Relaxed structures: Nb2Ni2GeSi

In Nb2Ni2GeSi, every Ni atom was replaced by Co, Ru or Pt. Each began in the structure of Nb2Ni2GeSi, and the atoms and the lattice relaxed within its symmetry.

Nb2Ni2GeSi (Pmc21), relaxed in PBEsol (VASP):
{"group": "Pmc2_1", "cell": {"a": 3.699, "b": 7.086, "c": 6.217}, "sites": [["Ge", "2a", 0, 0.3677, 0.2624], ["Nb", "2a", 0, 0.0717, 0], ["Nb", "2b", 0.5, 0.4249, 0.9623], ["Ni", "2a", 0, 0.311, 0.6398], ["Ni", "2b", 0.5, 0.1753, 0.3303], ["Si", "2b", 0.5, 0.1333, 0.7025]]}

Nb2Co2GeSi (Pmc21), relaxed in PBEsol (VASP):
{"group": "Pmc2_1", "cell": {"a": 3.664, "b": 7.037, "c": 6.226}, "sites": [["Co", "2a", 0, 0.3058, 0.6268], ["Co", "2b", 0.5, 0.1799, 0.3451], ["Ge", "2a", 0, 0.3684, 0.2544], ["Nb", "2a", 0, 0.0673, 0.0018], ["Nb", "2b", 0.5, 0.4305, 0.9597], ["Si", "2b", 0.5, 0.1321, 0.7095]]}

Nb2Ru2GeSi (Pmc21), relaxed in PBEsol (VASP):
{"group": "Pmc2_1", "cell": {"a": 3.88, "b": 7.305, "c": 6.296}, "sites": [["Ge", "2a", 0, 0.372, 0.2494], ["Nb", "2a", 0, 0.0653, 0.0033], ["Nb", "2b", 0.5, 0.4357, 0.9589], ["Ru", "2a", 0, 0.3041, 0.6374], ["Ru", "2b", 0.5, 0.1821, 0.336], ["Si", "2b", 0.5, 0.1276, 0.7123]]}

Nb2Pt2GeSi (Pmc21), relaxed in PBEsol (VASP):
{"group": "Pmc2_1", "cell": {"a": 3.855, "b": 7.442, "c": 6.426}, "sites": [["Ge", "2a", 0, 0.3795, 0.2478], ["Nb", "2a", 0, 0.0828, 0.0106], ["Nb", "2b", 0.5, 0.4149, 0.9545], ["Pt", "2a", 0, 0.3034, 0.6361], ["Pt", "2b", 0.5, 0.175, 0.3323], ["Si", "2b", 0.5, 0.126, 0.716]]}

Nb2Pt2GeSi (Pmc21), held on the lattice of Nb2Ni2GeSi, relaxed in r2SCAN (VASP):
{"group": "Pmc2_1", "cell": {"a": 3.705, "b": 7.118, "c": 6.26}, "sites": [["Ge", "2a", 0, 0.3809, 0.2453], ["Nb", "2a", 0, 0.0827, 0.0109], ["Nb", "2b", 0.5, 0.4158, 0.9536], ["Pt", "2a", 0, 0.3026, 0.6336], ["Pt", "2b", 0.5, 0.1795, 0.3347], ["Si", "2b", 0.5, 0.124, 0.7191]]}

Nb2Pt2GeSi (Pmc21), held on the lattice of Nb2Ni2GeSi, relaxed in PBEsol (VASP):
{"group": "Pmc2_1", "cell": {"a": 3.699, "b": 7.086, "c": 6.217}, "sites": [["Ge", "2a", 0, 0.3803, 0.2429], ["Nb", "2a", 0, 0.0808, 0.0114], ["Nb", "2b", 0.5, 0.418, 0.953], ["Pt", "2a", 0, 0.3021, 0.6336], ["Pt", "2b", 0.5, 0.1808, 0.3351], ["Si", "2b", 0.5, 0.124, 0.7213]]}
